Relaxed structures: Pnma Sb2S3(100) on P-4m2 AlInAs2(001) [zincblende (100)]

3 cells of Sb2S3(100) on 8 of AlInAs2(001), with [010] along [110]; the film is strained by +4.4% and +1.7% in the plane and −2.0% along its normal. The learned potential PET-MAD placed the film on the substrate, for up to three pairs of terminations. DFT then relaxed up to 6 Å on each side of the interface, with the rest of the substrate held and the rest of the film rigid, and the same atoms of each slab alone.

The interface (32 Al, 64 As, 32 In, 72 S and 48 Sb atoms), relaxed in r2SCAN+rVV10:
248
Lattice="8.2796 8.2796 0 -8.2796 8.2796 0 0 0 60.48" pbc="T T F"
In -0.003 0.006 7.868
In -4.143 4.146 7.868
In 4.137 4.146 7.868
In -0.003 8.286 7.868
As 0 2.473 8.067
As 0.002 5.818 8.067
As -4.14 6.612 8.067
As 4.139 6.612 8.067
As -4.138 9.958 8.067
As 4.142 9.958 8.067
As 0 10.752 8.067
As 0.002 14.098 8.067
Al -2.069 6.206 9.495
Al 2.068 6.207 9.496
Al -6.209 10.346 9.495
Al -2.072 10.347 9.496
Al 2.07 10.346 9.495
Al 6.207 10.347 9.496
Al -2.069 14.486 9.495
Al 2.068 14.487 9.496
As -2.086 4.137 10.87
As 2.087 4.136 10.868
As -6.225 8.277 10.87
As -2.053 8.275 10.868
As 2.054 8.277 10.87
As 6.227 8.275 10.868
As -2.085 12.417 10.87
As 2.087 12.415 10.868
In 0 0 12.466
In -4.14 4.14 12.466
In 0 4.14 12.466
In 4.14 4.14 12.466
In -4.14 8.28 12.466
In 0 8.28 12.466
In 4.14 8.28 12.466
In 0 12.419 12.466
As 0 2.07 14.067
As -4.14 6.21 14.067
As 0 6.21 14.067
As 4.14 6.21 14.067
As -4.14 10.35 14.067
As 0 10.35 14.067
As 4.14 10.35 14.067
As 0 14.489 14.067
Al -2.07 2.07 15.415
Al 2.07 2.07 15.415
Al -6.21 6.21 15.415
Al -2.07 6.21 15.415
Al 2.07 6.21 15.415
Al 6.21 6.21 15.415
Al -2.07 10.35 15.415
Al 2.07 10.349 15.415
As -2.07 4.14 16.763
As 2.07 4.14 16.763
As -6.21 8.28 16.763
As -2.07 8.28 16.763
As 2.07 8.28 16.763
As 6.21 8.28 16.763
As -2.07 12.419 16.763
As 2.07 12.419 16.763
In 0 0 18.364
In -4.14 4.14 18.364
In 0 4.14 18.364
In 4.14 4.14 18.364
In -4.14 8.28 18.364
In 0 8.28 18.364
In 4.14 8.28 18.364
In 0 12.419 18.364
As 0 2.07 19.965
As -4.14 6.21 19.965
As 0 6.21 19.965
As 4.14 6.21 19.965
As -4.14 10.35 19.965
As 0 10.35 19.965
As 4.14 10.35 19.965
As 0 14.489 19.965
Al -2.07 2.07 21.313
Al 2.07 2.07 21.313
Al -6.21 6.21 21.313
Al -2.07 6.21 21.313
Al 2.07 6.21 21.313
Al 6.21 6.21 21.313
Al -2.07 10.35 21.313
Al 2.07 10.349 21.313
As -2.07 4.14 22.661
As 2.07 4.14 22.661
As -6.21 8.28 22.661
As -2.07 8.28 22.661
As 2.07 8.28 22.661
As 6.21 8.28 22.661
As -2.07 12.419 22.661
As 2.07 12.419 22.661
In 0 0 24.262
In -4.14 4.14 24.262
In 0 4.14 24.262
In 4.14 4.14 24.262
In -4.14 8.28 24.262
In 0 8.28 24.262
In 4.14 8.28 24.262
In 0 12.419 24.262
As -4.158 10.344 25.85
As -0.028 10.358 25.81
As -0.007 2.09 25.888
As -4.152 6.215 25.85
As 0.021 6.186 25.866
As 4.142 6.23 25.881
As 4.133 10.327 25.878
As -0.003 14.489 25.854
Al -2.08 6.254 27.182
Al 2.002 10.318 27.173
Al -2.074 10.421 27.182
Al -2.044 14.475 27.246
Al 2.059 14.496 27.225
Al 2.076 6.154 27.263
Al -6.196 10.32 27.255
Al 6.198 10.316 27.257
As -1.661 8.334 28.49
As 2.3 12.353 28.507
As -2.481 12.44 28.61
As 2.459 4.112 28.747
As -2.488 4.184 28.663
As -6.522 8.274 28.667
As 1.679 8.253 28.685
As 6.622 8.282 28.731
In -0.011 4.134 28.987
In 4.155 8.254 28.95
In -4.068 8.284 29.225
In -0.093 12.409 29.448
S -0.173 10.258 31.207
S -3.19 7.279 31.54
S 2.475 13.059 31.51
Sb -0.439 7.523 31.728
Sb 2.339 10.369 31.849
Sb -3.241 4.728 31.903
S -3.657 10.69 31.93
S -0.815 13.581 31.943
S -6.495 8.094 32.296
S -0.493 4.947 32.766
S 2.186 7.713 32.75
S 5.1 10.289 32.953
Sb -1.511 11.375 33.101
Sb -4.343 8.739 33.404
Sb 1.263 14.152 33.386
Sb -0.197 1.8 33.74
Sb 2.627 4.572 33.723
Sb 5.261 7.406 33.773
S -1.043 8.247 34.011
S 1.797 10.934 34.19
S -3.756 5.295 34.297
S 4.928 4.966 34.697
S 2.163 2.311 34.786
S 7.523 7.866 34.831
Sb -1.157 5.519 35.092
Sb 1.535 8.297 35.075
Sb 4.357 11.053 35.179
S -1.165 2.971 35.736
S 1.541 5.654 35.664
S 4.147 8.296 35.761
S -4.011 8.442 36.826
S -1.251 11.202 36.826
S 1.509 13.961 36.826
Sb -6.621 8.325 37.458
Sb -3.861 11.085 37.458
Sb -1.101 13.845 37.458
S -3.386 5.046 37.736
S -0.626 7.806 37.736
S 2.134 10.566 37.736
S 1.756 2.665 38.501
S 4.516 5.425 38.501
S 7.276 8.184 38.501
Sb -2.901 7.319 38.768
Sb -0.141 10.079 38.768
Sb 2.618 12.839 38.768
Sb -1.314 3 39.455
Sb 1.446 5.76 39.455
Sb 4.206 8.519 39.455
S -5.965 7.644 39.719
S -3.205 10.404 39.719
S -0.445 13.164 39.719
S -0.82 5.268 40.495
S 1.94 8.028 40.495
S 4.7 10.788 40.495
Sb -5.876 10.255 40.764
Sb -3.116 13.015 40.764
Sb -0.356 15.775 40.764
S -0.201 1.864 41.388
S 2.559 4.623 41.388
S 5.319 7.383 41.388
S -2.958 7.379 42.429
S -0.198 10.139 42.429
S 2.562 12.899 42.429
Sb -3.123 4.734 43.076
Sb -0.363 7.494 43.076
Sb 2.397 10.254 43.076
S -6.348 8.026 43.343
S -3.588 10.786 43.343
S -0.828 13.545 43.343
S -0.447 4.881 44.114
S 2.313 7.641 44.114
S 5.073 10.401 44.114
Sb -4.069 8.506 44.371
Sb -1.309 11.266 44.371
Sb 1.451 14.026 44.371
Sb -0.14 1.794 45.067
Sb 2.62 4.554 45.067
Sb 5.38 7.314 45.067
S -3.769 5.421 45.336
S -1.009 8.181 45.336
S 1.75 10.941 45.336
S 2.128 2.284 46.101
S 4.887 5.044 46.101
S 7.647 7.804 46.101
Sb -1.114 5.555 46.371
Sb 1.646 8.315 46.371
Sb 4.406 11.075 46.371
S -1.252 2.92 47.005
S 1.508 5.68 47.005
S 4.268 8.44 47.005
S -3.971 8.385 48.035
S -1.211 11.145 48.035
S 1.548 13.905 48.035
Sb -6.619 8.264 48.667
Sb -3.859 11.024 48.667
Sb -1.099 13.784 48.667
S -3.345 5.007 49.029
S -0.586 7.767 49.029
S 2.174 10.527 49.029
S 1.81 2.603 49.671
S 4.57 5.363 49.671
S 7.33 8.123 49.671
Sb -2.905 7.323 50.012
Sb -0.145 10.083 50.012
Sb 2.615 12.843 50.012
Sb -1.413 3.071 50.753
Sb 1.347 5.831 50.753
Sb 4.107 8.591 50.753
S -5.932 7.588 50.918
S -3.172 10.348 50.918
S -0.412 13.108 50.918
S -0.833 5.249 51.882
S 1.927 8.009 51.882
Sb -5.875 10.279 51.949
S 4.687 10.769 51.882
Sb -3.115 13.039 51.949
Sb -0.355 15.799 51.949
S -0.165 1.822 52.588
S 2.595 4.582 52.588
S 5.355 7.342 52.588

The strained slab of Pnma Sb2S3(100) alone (72 S and 48 Sb atoms), relaxed in r2SCAN+rVV10:
120
Lattice="8.2796 8.2796 0 -8.2796 8.2796 0 0 0 34.56" pbc="T T F"
S -2.947 7.333 6.605
S -0.184 10.096 6.606
S 2.573 12.857 6.602
Sb -3.133 4.755 7.248
Sb 2.388 10.275 7.248
Sb -0.371 7.511 7.253
S -6.374 8.007 7.32
S -3.613 10.764 7.318
S -0.851 13.526 7.32
S -0.435 4.822 8.274
S 2.327 7.583 8.274
S 5.092 10.338 8.279
Sb -4.189 8.581 8.441
Sb -1.43 11.342 8.439
Sb 1.334 14.103 8.439
Sb -0.153 1.793 9.189
Sb 2.607 4.548 9.188
Sb 5.367 7.31 9.187
S -3.724 5.351 9.528
S -0.964 8.114 9.527
S 1.8 10.875 9.525
S 2.159 2.241 10.18
S 4.916 4.998 10.178
S 7.677 7.762 10.179
Sb -1.127 5.481 10.529
Sb 1.635 8.243 10.528
Sb 4.394 11.002 10.53
S -1.223 2.855 11.164
S 1.535 5.614 11.16
S 4.294 8.371 11.16
S -4.01 8.423 12.195
S -1.25 11.183 12.195
S 1.51 13.943 12.195
Sb -6.62 8.306 12.827
Sb -3.86 11.066 12.827
Sb -1.1 13.826 12.827
S -3.385 5.027 13.105
S -0.625 7.787 13.105
S 2.135 10.547 13.105
S 1.757 2.646 13.87
S 4.517 5.406 13.87
S 7.277 8.165 13.87
Sb -2.901 7.3 14.137
Sb -0.141 10.06 14.137
Sb 2.619 12.82 14.137
Sb -1.313 2.981 14.825
Sb 1.447 5.74 14.825
Sb 4.207 8.5 14.825
S -5.964 7.625 15.088
S -3.204 10.385 15.088
S -0.444 13.145 15.088
S -0.819 5.249 15.864
S 1.941 8.009 15.864
S 4.7 10.769 15.864
Sb -5.875 10.236 16.134
Sb -3.115 12.996 16.134
Sb -0.355 15.756 16.134
S -0.2 1.845 16.757
S 2.56 4.604 16.757
S 5.32 7.364 16.757
S -2.957 7.36 17.799
S -0.197 10.12 17.799
S 2.563 12.88 17.799
Sb -3.122 4.715 18.445
Sb -0.362 7.475 18.445
Sb 2.398 10.235 18.445
S -6.347 8.007 18.712
S -3.587 10.767 18.712
S -0.827 13.526 18.712
S -0.446 4.862 19.483
S 2.314 7.622 19.483
S 5.074 10.382 19.483
Sb -4.068 8.487 19.74
Sb -1.308 11.247 19.74
Sb 1.452 14.007 19.74
Sb -0.139 1.775 20.437
Sb 2.621 4.535 20.437
Sb 5.38 7.295 20.437
S -3.768 5.402 20.706
S -1.009 8.162 20.706
S 1.751 10.922 20.706
S 2.128 2.265 21.471
S 4.888 5.025 21.471
S 7.648 7.785 21.471
Sb -1.113 5.536 21.741
Sb 1.647 8.296 21.741
Sb 4.406 11.056 21.741
S -1.251 2.901 22.375
S 1.508 5.661 22.375
S 4.268 8.421 22.375
S -3.97 8.366 23.404
S -1.211 11.126 23.404
S 1.549 13.886 23.404
Sb -6.618 8.245 24.037
Sb -3.858 11.005 24.037
Sb -1.099 13.765 24.037
S -3.345 4.988 24.398
S -0.585 7.748 24.398
S 2.175 10.508 24.398
S 1.811 2.584 25.041
S 4.571 5.344 25.041
S 7.331 8.104 25.041
Sb -2.904 7.304 25.382
Sb -0.144 10.064 25.382
Sb 2.616 12.824 25.382
Sb -1.412 3.053 26.122
Sb 1.348 5.812 26.122
Sb 4.107 8.572 26.122
S -5.931 7.569 26.287
S -3.171 10.329 26.287
S -0.412 13.089 26.287
S -0.832 5.23 27.251
S 1.928 7.99 27.251
Sb -5.874 10.26 27.318
S 4.688 10.75 27.251
Sb -3.114 13.02 27.318
Sb -0.355 15.78 27.318
S -0.164 1.803 27.958
S 2.596 4.563 27.958
S 5.356 7.323 27.958
